Relaxed structures from a DFT study of P on Rh's site at the 1/2⟨110⟩ 60° dislocation in Rh (Fm-3m)

They can include metastable forms and reference structures, such as a clean host or a free molecule. Learned potentials proposed many of the starting structures, and made any amorphous part.

The defect in the dipole's cell (PRh629), relaxed in PBEsol with the first 423 atoms held:
630
Lattice="40.6923 0 -0.6684 1.2043 26.2167 0.6924 0 0 8.0214" pbc="T T T"
Rh 39.639 9.877 -0.299
Rh 29.058 0.848 -0.168
Rh 25.884 3.016 -0.175
Rh 21.156 3.115 -0.21
Rh 22.783 5.244 -0.15
Rh 38.204 7.618 -0.202
Rh 35.098 9.699 -0.171
Rh 36.579 11.949 -0.233
Rh 33.527 14.043 -0.163
Rh 33.828 0.95 -0.06
Rh 30.61 3.037 -0.112
Rh 35.337 3.162 -0.056
Rh 27.461 5.187 -0.125
Rh 32.133 5.243 -0.098
Rh 36.815 5.379 -0.078
Rh 24.398 7.395 -0.107
Rh 29.011 7.377 -0.102
Rh 19.806 7.525 -0.113
Rh 33.62 7.463 -0.122
Rh 30.534 9.587 -0.102
Rh 32.038 11.811 -0.119
Rh 38.6 1.124 0.007
Rh 40.088 3.338 0.003
Rh 2.021 7.829 0.24
Rh 33.509 24.956 0.602
Rh 0.868 5.543 0.703
Rh 35.343 20.712 0.672
Rh 36.815 22.917 0.705
Rh 38.303 25.131 0.701
Rh 2.701 1.299 0.774
Rh 40.088 20.876 0.786
Rh 41.566 23.092 0.764
Rh 7.524 1.367 0.937
Rh 4.237 3.482 0.891
Rh 40.325 14.306 0.942
Rh 38.699 18.637 0.91
Rh 12.33 1.321 1.006
Rh 9.119 3.534 1.036
Rh 40.47 7.722 1.049
Rh 38.845 12.043 1.031
Rh 37.264 16.377 1.008
Rh 23.523 3.05 1.142
Rh 18.78 3.206 1.115
Rh 13.991 3.427 1.091
Rh 5.761 5.64 1.101
Rh 37.373 9.78 1.11
Rh 35.793 14.118 1.095
Rh 34.191 18.426 1.138
Rh 31.446 0.884 1.229
Rh 28.246 3.013 1.191
Rh 25.124 5.201 1.198
Rh 29.797 5.202 1.227
Rh 20.435 5.313 1.179
Rh 34.471 5.305 1.249
Rh 15.682 5.508 1.171
Rh 10.679 5.668 1.161
Rh 22.096 7.448 1.227
Rh 26.704 7.371 1.234
Rh 31.317 7.41 1.23
Rh 35.918 7.533 1.186
Rh 17.535 7.624 1.223
Rh 13.092 7.872 1.235
Rh 32.817 9.634 1.207
Rh 34.31 11.87 1.167
Rh 36.211 1.033 1.312
Rh 32.972 3.09 1.255
Rh 37.709 3.246 1.306
Rh 39.172 5.462 1.281
Rh 8.712 7.89 1.279
Rh 14.644 9.988 1.295
Rh 10.167 10.113 1.344
Rh 4.257 7.856 1.431
Rh 5.706 10.07 1.444
Rh 7.198 12.293 1.428
Rh 11.697 12.292 1.371
Rh 8.709 14.504 1.432
Rh 2.382 25.305 1.436
Rh 2.685 12.212 1.54
Rh 4.172 14.444 1.496
Rh 1.112 16.556 1.548
Rh 5.676 16.668 1.478
Rh 10.244 16.691 1.451
Rh 2.59 18.792 1.498
Rh 7.199 18.879 1.478
Rh 11.812 18.861 1.483
Rh 4.077 21.012 1.474
Rh 8.749 21.069 1.501
Rh 5.6 23.218 1.488
Rh 7.151 25.407 1.544
Rh 1.209 9.975 1.613
Rh 10.326 23.24 1.551
Rh 11.919 25.398 1.622
Rh 34.413 22.821 1.972
Rh 35.906 25.035 1.999
Rh 0.304 1.219 2.051
Rh 1.797 3.434 2.077
Rh 37.731 20.793 2.1
Rh 39.194 23.009 2.075
Rh 40.692 25.222 2.07
Rh 5.11 1.342 2.204
Rh 40.986 18.722 2.196
Rh 9.931 1.367 2.315
Rh 6.673 3.512 2.323
Rh 3.327 5.594 2.303
Rh 41.111 12.137 2.288
Rh 39.531 16.474 2.272
Rh 36.434 18.532 2.334
Rh 14.732 1.227 2.363
Rh 16.392 3.313 2.441
Rh 11.568 3.517 2.406
Rh 39.639 9.877 2.374
Rh 36.579 11.949 2.441
Rh 38.059 14.212 2.351
Rh 35.003 16.28 2.438
Rh 29.058 0.848 2.506
Rh 25.884 3.016 2.499
Rh 21.156 3.115 2.464
Rh 22.783 5.244 2.524
Rh 27.461 5.187 2.549
Rh 18.073 5.403 2.511
Rh 13.223 5.612 2.504
Rh 8.193 5.663 2.482
Rh 38.204 7.618 2.472
Rh 35.098 9.699 2.502
Rh 33.527 14.043 2.511
Rh 33.828 0.95 2.613
Rh 30.61 3.037 2.562
Rh 35.337 3.162 2.617
Rh 32.133 5.243 2.576
Rh 36.815 5.379 2.596
Rh 24.398 7.395 2.567
Rh 29.011 7.377 2.572
Rh 19.806 7.525 2.561
Rh 33.62 7.463 2.552
Rh 15.296 7.746 2.563
Rh 10.905 7.923 2.589
Rh 30.534 9.587 2.572
Rh 32.038 11.811 2.554
Rh 38.6 1.124 2.681
Rh 40.088 3.338 2.677
Rh 6.492 7.859 2.666
Rh 7.936 10.096 2.723
Rh 12.404 10.082 2.652
Rh 13.949 12.223 2.691
Rh 9.446 12.31 2.731
Rh 4.946 12.263 2.812
Rh 6.442 14.485 2.795
Rh 10.978 14.492 2.751
Rh 3.393 16.621 2.843
Rh 7.96 16.694 2.798
Rh 12.528 16.655 2.783
Rh 4.893 18.845 2.82
Rh 9.506 18.885 2.816
Rh 1.739 20.95 2.801
Rh 6.413 21.054 2.822
Rh 3.238 23.165 2.794
Rh 4.764 25.371 2.82
Rh 2.021 7.829 2.913
Rh 3.464 10.04 2.855
Rh 1.901 14.385 2.884
Rh 11.086 21.055 2.852
Rh 7.963 23.243 2.859
Rh 12.687 23.206 2.908
Rh 9.538 25.418 2.928
Rh 14.3 25.339 2.979
Rh 35.343 20.712 3.346
Rh 33.509 24.956 3.276
Rh 2.701 1.299 3.447
Rh 0.868 5.543 3.376
Rh 36.815 22.917 3.379
Rh 41.566 23.092 3.438
Rh 38.303 25.131 3.375
Rh 40.088 20.876 3.459
Rh 7.524 1.367 3.611
Rh 4.237 3.482 3.565
Rh 40.325 14.306 3.616
Rh 38.699 18.637 3.584
Rh 12.33 1.321 3.679
Rh 9.119 3.534 3.71
Rh 40.47 7.722 3.722
Rh 38.845 12.043 3.705
Rh 37.264 16.377 3.682
Rh 23.523 3.05 3.816
Rh 18.78 3.206 3.788
Rh 13.991 3.427 3.765
Rh 15.682 5.508 3.845
Rh 5.761 5.64 3.775
Rh 10.679 5.668 3.835
Rh 37.373 9.78 3.784
Rh 34.31 11.87 3.84
Rh 35.793 14.118 3.769
Rh 34.191 18.426 3.811
Rh 31.446 0.884 3.903
Rh 28.247 3.013 3.864
Rh 32.972 3.09 3.929
Rh 25.124 5.201 3.871
Rh 29.797 5.202 3.901
Rh 20.435 5.313 3.852
Rh 34.471 5.305 3.923
Rh 22.096 7.448 3.901
Rh 26.704 7.371 3.908
Rh 31.317 7.41 3.904
Rh 35.918 7.533 3.86
Rh 17.535 7.624 3.897
Rh 13.092 7.872 3.909
Rh 32.817 9.634 3.881
Rh 36.211 1.033 3.985
Rh 37.709 3.246 3.98
Rh 39.172 5.462 3.955
Rh 8.712 7.89 3.953
Rh 14.644 9.988 3.969
Rh 10.167 10.113 4.018
Rh 11.697 12.292 4.044
Rh 4.257 7.856 4.105
Rh 5.706 10.07 4.117
Rh 7.198 12.293 4.102
Rh 8.709 14.504 4.106
Rh 10.244 16.691 4.125
Rh 4.077 21.012 4.148
Rh 2.382 25.305 4.11
Rh 2.685 12.212 4.213
Rh 4.172 14.444 4.17
Rh 1.112 16.556 4.222
Rh 5.676 16.668 4.152
Rh 2.59 18.792 4.172
Rh 7.199 18.879 4.152
Rh 11.812 18.861 4.156
Rh 8.749 21.069 4.175
Rh 5.6 23.218 4.161
Rh 10.326 23.24 4.225
Rh 7.151 25.407 4.217
Rh 1.209 9.975 4.286
Rh 11.919 25.398 4.295
Rh 34.413 22.821 4.646
Rh 0.304 1.219 4.725
Rh 39.194 23.009 4.749
Rh 35.906 25.035 4.672
Rh 40.692 25.222 4.744
Rh 1.797 3.434 4.751
Rh 37.731 20.793 4.774
Rh 5.11 1.342 4.877
Rh 39.531 16.474 4.946
Rh 40.986 18.722 4.87
Rh 14.732 1.227 5.036
Rh 9.931 1.367 4.989
Rh 6.672 3.512 4.996
Rh 3.327 5.594 4.977
Rh 39.639 9.877 5.048
Rh 41.111 12.137 4.962
Rh 38.059 14.212 5.025
Rh 36.434 18.532 5.008
Rh 21.156 3.115 5.138
Rh 16.392 3.313 5.115
Rh 11.568 3.517 5.079
Rh 38.204 7.618 5.146
Rh 36.579 11.949 5.114
Rh 35.003 16.28 5.112
Rh 29.058 0.848 5.18
Rh 25.884 3.016 5.173
Rh 30.61 3.037 5.236
Rh 22.783 5.244 5.198
Rh 27.461 5.187 5.223
Rh 32.133 5.243 5.25
Rh 18.073 5.403 5.184
Rh 13.223 5.612 5.177
Rh 8.193 5.663 5.156
Rh 24.398 7.395 5.241
Rh 29.011 7.377 5.246
Rh 19.806 7.525 5.234
Rh 33.62 7.463 5.226
Rh 15.296 7.746 5.237
Rh 30.534 9.587 5.246
Rh 35.098 9.699 5.176
Rh 32.038 11.811 5.228
Rh 33.527 14.043 5.185
Rh 33.828 0.95 5.287
Rh 35.337 3.162 5.291
Rh 40.088 3.338 5.35
Rh 36.815 5.379 5.27
Rh 6.492 7.859 5.34
Rh 10.905 7.923 5.263
Rh 12.404 10.082 5.325
Rh 38.6 1.124 5.354
Rh 7.936 10.096 5.397
Rh 13.949 12.223 5.365
Rh 9.446 12.31 5.404
Rh 10.978 14.492 5.425
Rh 3.464 10.04 5.529
Rh 4.946 12.263 5.486
Rh 6.442 14.485 5.469
Rh 3.393 16.621 5.517
Rh 7.96 16.694 5.472
Rh 12.528 16.655 5.456
Rh 4.893 18.845 5.494
Rh 9.506 18.885 5.49
Rh 1.739 20.95 5.475
Rh 6.413 21.054 5.496
Rh 11.086 21.055 5.526
Rh 3.238 23.165 5.468
Rh 7.963 23.243 5.533
Rh 4.764 25.371 5.494
Rh 2.021 7.829 5.587
Rh 1.901 14.385 5.557
Rh 12.687 23.206 5.582
Rh 9.538 25.418 5.602
Rh 14.3 25.339 5.653
Rh 33.509 24.956 5.95
Rh 0.868 5.543 6.05
Rh 35.343 20.712 6.02
Rh 38.303 25.131 6.049
Rh 2.701 1.299 6.121
Rh 40.088 20.876 6.133
Rh 36.815 22.917 6.052
Rh 41.566 23.092 6.112
Rh 4.237 3.482 6.239
Rh 7.524 1.367 6.284
Rh 40.325 14.306 6.29
Rh 38.699 18.637 6.258
Rh 12.33 1.321 6.353
Rh 13.991 3.427 6.438
Rh 9.119 3.534 6.383
Rh 5.761 5.64 6.449
Rh 40.47 7.722 6.396
Rh 38.845 12.043 6.378
Rh 35.793 14.118 6.442
Rh 37.264 16.377 6.356
Rh 23.523 3.05 6.489
Rh 28.247 3.013 6.538
Rh 18.78 3.206 6.462
Rh 25.124 5.201 6.545
Rh 20.435 5.313 6.526
Rh 15.682 5.508 6.518
Rh 10.679 5.668 6.509
Rh 35.918 7.533 6.533
Rh 37.373 9.78 6.457
Rh 34.31 11.87 6.514
Rh 34.191 18.426 6.485
Rh 31.446 0.884 6.576
Rh 32.972 3.09 6.603
Rh 29.797 5.202 6.575
Rh 34.471 5.305 6.596
Rh 39.172 5.462 6.629
Rh 22.096 7.448 6.574
Rh 26.704 7.371 6.581
Rh 31.317 7.41 6.577
Rh 17.535 7.624 6.571
Rh 8.712 7.89 6.627
Rh 13.092 7.872 6.583
Rh 32.817 9.634 6.554
Rh 14.644 9.988 6.643
Rh 36.211 1.033 6.659
Rh 37.709 3.246 6.654
Rh 10.167 10.113 6.691
Rh 11.697 12.292 6.718
Rh 4.257 7.856 6.778
Rh 5.706 10.071 6.791
Rh 7.198 12.293 6.775
Rh 4.172 14.444 6.843
Rh 8.709 14.504 6.78
Rh 5.676 16.668 6.826
Rh 10.244 16.691 6.799
Rh 2.59 18.792 6.846
Rh 7.199 18.879 6.826
Rh 11.812 18.861 6.83
Rh 4.077 21.012 6.821
Rh 8.749 21.069 6.848
Rh 5.6 23.218 6.835
Rh 2.382 25.305 6.784
Rh 2.685 12.212 6.887
Rh 1.112 16.556 6.895
Rh 10.326 23.24 6.898
Rh 7.151 25.407 6.891
Rh 1.209 9.975 6.96
Rh 11.919 25.398 6.969
Rh 34.413 22.821 7.319
Rh 35.906 25.035 7.346
Rh 0.304 1.219 7.398
Rh 1.797 3.434 7.424
Rh 37.731 20.793 7.447
Rh 39.194 23.009 7.422
Rh 40.692 25.222 7.417
Rh 40.986 18.722 7.544
Rh 5.11 1.342 7.551
Rh 41.111 12.137 7.635
Rh 39.531 16.474 7.62
Rh 14.732 1.227 7.71
Rh 9.931 1.367 7.662
Rh 6.672 3.512 7.67
Rh 3.327 5.594 7.651
Rh 38.059 14.212 7.698
Rh 36.434 18.532 7.681
Rh 16.392 3.313 7.788
Rh 11.568 3.517 7.753
Rh 8.193 5.663 7.829
Rh 35.003 16.28 7.785
Rh 18.073 5.403 7.858
Rh 13.223 5.612 7.851
Rh 15.296 7.746 7.911
Rh 10.905 7.924 7.936
Rh 6.492 7.859 8.014
Rh 12.404 10.082 7.999
Rh 13.949 12.223 8.038
Rh 7.936 10.096 8.07
Rh 9.446 12.31 8.078
Rh 6.442 14.485 8.143
Rh 10.978 14.492 8.1
Rh 7.96 16.694 8.146
Rh 12.528 16.655 8.131
Rh 1.739 20.95 8.149
Rh 3.238 23.165 8.142
Rh 3.464 10.04 8.202
Rh 4.946 12.263 8.16
Rh 1.901 14.385 8.232
Rh 3.393 16.621 8.191
Rh 4.893 18.845 8.168
Rh 9.506 18.885 8.164
Rh 6.413 21.054 8.171
Rh 11.086 21.055 8.2
Rh 7.963 23.243 8.207
Rh 4.764 25.371 8.168
Rh 12.687 23.206 8.256
Rh 14.3 25.339 8.327
Rh 9.538 25.418 8.276
Rh 19.531 1.001 -0.276
Rh 24.292 0.858 -0.239
Rh 25.968 9.563 -0.078
Rh 21.405 9.661 -0.068
Rh 27.499 11.757 -0.06
Rh 29.006 13.973 -0.056
Rh 22.961 11.806 -0.03
Rh 24.505 13.957 -0.002
Rh 26.014 16.161 0.017
Rh 27.434 18.391 0.102
P 23.063 18.527 0.236
Rh 25.636 20.629 0.242
Rh 30.463 20.617 0.294
Rh 22.252 22.794 0.306
Rh 27.137 22.747 0.364
Rh 23.893 24.924 0.384
Rh 31.986 22.773 0.499
Rh 28.703 24.899 0.452
Rh 17.136 1.112 1.044
Rh 26.676 0.841 1.128
Rh 21.914 0.912 1.078
Rh 31.262 13.996 1.235
Rh 32.74 16.217 1.195
Rh 23.684 9.597 1.264
Rh 28.25 9.566 1.25
Rh 19.137 9.754 1.273
Rh 25.233 11.759 1.291
Rh 29.766 11.777 1.253
Rh 20.696 11.884 1.318
Rh 16.196 12.117 1.339
Rh 26.754 13.96 1.31
Rh 28.25 16.178 1.32
Rh 22.256 14.022 1.351
Rh 17.761 14.252 1.381
Rh 13.246 14.443 1.402
Rh 23.775 16.195 1.364
Rh 19.328 16.384 1.425
Rh 14.806 16.589 1.44
Rh 25.189 18.383 1.448
Rh 29.692 18.4 1.383
Rh 20.991 18.501 1.461
Rh 16.414 18.729 1.486
Rh 18.151 20.846 1.543
Rh 13.431 21.011 1.527
Rh 23.062 20.586 1.562
Rh 28.045 20.603 1.585
Rh 19.839 22.931 1.616
Rh 15.059 23.139 1.589
Rh 24.669 22.735 1.661
Rh 29.56 22.752 1.747
Rh 26.294 24.895 1.75
Rh 21.495 25.012 1.698
Rh 16.692 25.244 1.661
Rh 32.891 20.657 1.767
Rh 31.11 24.916 1.855
Rh 24.293 0.859 2.436
Rh 19.533 0.996 2.399
Rh 25.967 9.566 2.596
Rh 21.405 9.661 2.605
Rh 16.884 9.865 2.618
Rh 22.961 11.802 2.641
Rh 27.498 11.762 2.614
Rh 29.006 13.974 2.616
Rh 30.491 16.19 2.602
Rh 31.934 18.398 2.627
Rh 18.441 11.994 2.665
Rh 24.507 13.962 2.663
Rh 20.005 14.125 2.702
Rh 15.508 14.359 2.728
Rh 26.02 16.163 2.688
Rh 21.555 16.237 2.752
Rh 17.071 16.495 2.771
Rh 27.456 18.386 2.765
Rh 18.684 18.623 2.818
Rh 14.125 18.808 2.825
Rh 23.085 18.337 2.882
Rh 25.589 20.598 2.922
Rh 20.546 20.738 2.892
Rh 15.786 20.941 2.873
Rh 17.439 23.045 2.939
Rh 30.457 20.615 2.968
Rh 27.12 22.735 3.036
Rh 22.239 22.812 2.983
Rh 19.089 25.132 3.016
Rh 23.895 24.926 3.059
Rh 28.699 24.894 3.126
Rh 31.983 22.771 3.173
Rh 17.134 1.113 3.718
Rh 26.676 0.84 3.801
Rh 21.914 0.912 3.752
Rh 23.685 9.597 3.938
Rh 28.25 9.566 3.923
Rh 19.137 9.752 3.947
Rh 29.766 11.777 3.926
Rh 31.261 13.996 3.909
Rh 32.739 16.216 3.868
Rh 25.229 11.774 3.966
Rh 20.696 11.884 3.99
Rh 16.195 12.115 4.013
Rh 22.256 14.01 4.025
Rh 26.756 13.963 3.984
Rh 28.252 16.177 3.995
Rh 17.76 14.248 4.055
Rh 13.246 14.443 4.076
Rh 23.808 16.132 4.056
Rh 19.314 16.38 4.103
Rh 14.807 16.589 4.116
Rh 25.278 18.332 4.135
Rh 29.678 18.402 4.068
Rh 20.884 18.496 4.165
Rh 16.424 18.729 4.166
Rh 23.034 20.622 4.24
Rh 18.157 20.846 4.217
Rh 13.43 21.012 4.201
Rh 28.033 20.597 4.261
Rh 24.665 22.73 4.34
Rh 19.835 22.932 4.291
Rh 15.059 23.139 4.262
Rh 16.692 25.244 4.335
Rh 32.894 20.657 4.441
Rh 29.556 22.748 4.419
Rh 26.29 24.892 4.423
Rh 21.497 25.006 4.376
Rh 31.108 24.915 4.529
Rh 24.292 0.858 5.109
Rh 19.532 0.999 5.071
Rh 25.967 9.569 5.268
Rh 21.405 9.66 5.279
Rh 16.883 9.865 5.293
Rh 22.961 11.798 5.317
Rh 27.498 11.761 5.287
Rh 18.44 11.992 5.337
Rh 24.509 13.949 5.345
Rh 29.005 13.973 5.291
Rh 30.49 16.19 5.276
Rh 31.937 18.397 5.296
Rh 20.004 14.123 5.38
Rh 15.508 14.359 5.403
Rh 21.554 16.231 5.414
Rh 26.027 16.158 5.375
Rh 17.071 16.495 5.45
Rh 23.093 18.301 5.407
Rh 27.439 18.393 5.48
Rh 18.691 18.626 5.517
Rh 14.123 18.808 5.495
Rh 15.785 20.941 5.546
Rh 25.591 20.586 5.576
Rh 30.461 20.615 5.641
Rh 20.539 20.733 5.556
Rh 17.44 23.046 5.613
Rh 27.116 22.732 5.708
Rh 22.245 22.793 5.66
Rh 23.893 24.922 5.734
Rh 19.09 25.132 5.689
Rh 31.984 22.772 5.846
Rh 28.696 24.893 5.799
Rh 21.914 0.911 6.426
Rh 17.136 1.112 6.392
Rh 26.675 0.84 6.475
Rh 32.739 16.217 6.542
Rh 23.684 9.596 6.613
Rh 28.25 9.566 6.597
Rh 19.136 9.752 6.621
Rh 25.232 11.759 6.643
Rh 29.766 11.777 6.6
Rh 31.261 13.996 6.582
Rh 20.696 11.881 6.662
Rh 16.197 12.118 6.688
Rh 22.252 14.01 6.701
Rh 26.755 13.957 6.662
Rh 17.761 14.251 6.727
Rh 23.791 16.143 6.722
Rh 28.253 16.175 6.67
Rh 29.691 18.4 6.74
Rh 13.246 14.443 6.75
Rh 19.331 16.388 6.779
Rh 14.807 16.59 6.79
Rh 16.413 18.73 6.841
Rh 25.12 18.39 6.898
Rh 21.028 18.512 6.871
Rh 23.065 20.517 6.925
Rh 28.044 20.602 6.935
Rh 18.151 20.846 6.891
Rh 13.431 21.011 6.874
Rh 15.059 23.139 6.935
Rh 24.659 22.725 7.014
Rh 19.84 22.933 6.963
Rh 21.495 25.01 7.049
Rh 16.693 25.245 7.008
Rh 32.893 20.658 7.115
Rh 29.561 22.752 7.092
Rh 26.291 24.892 7.097
Rh 31.11 24.916 7.202
Rh 16.885 9.868 7.966
Rh 18.446 12.004 8.012
Rh 30.492 16.189 7.951
Rh 31.941 18.397 7.97
Rh 20.005 14.124 8.052
Rh 15.509 14.36 8.076
Rh 21.573 16.24 8.088
Rh 17.079 16.499 8.12
Rh 18.705 18.626 8.174
Rh 14.117 18.808 8.171
Rh 20.523 20.744 8.234
Rh 15.783 20.941 8.221
Rh 17.44 23.046 8.287
Rh 19.09 25.132 8.363
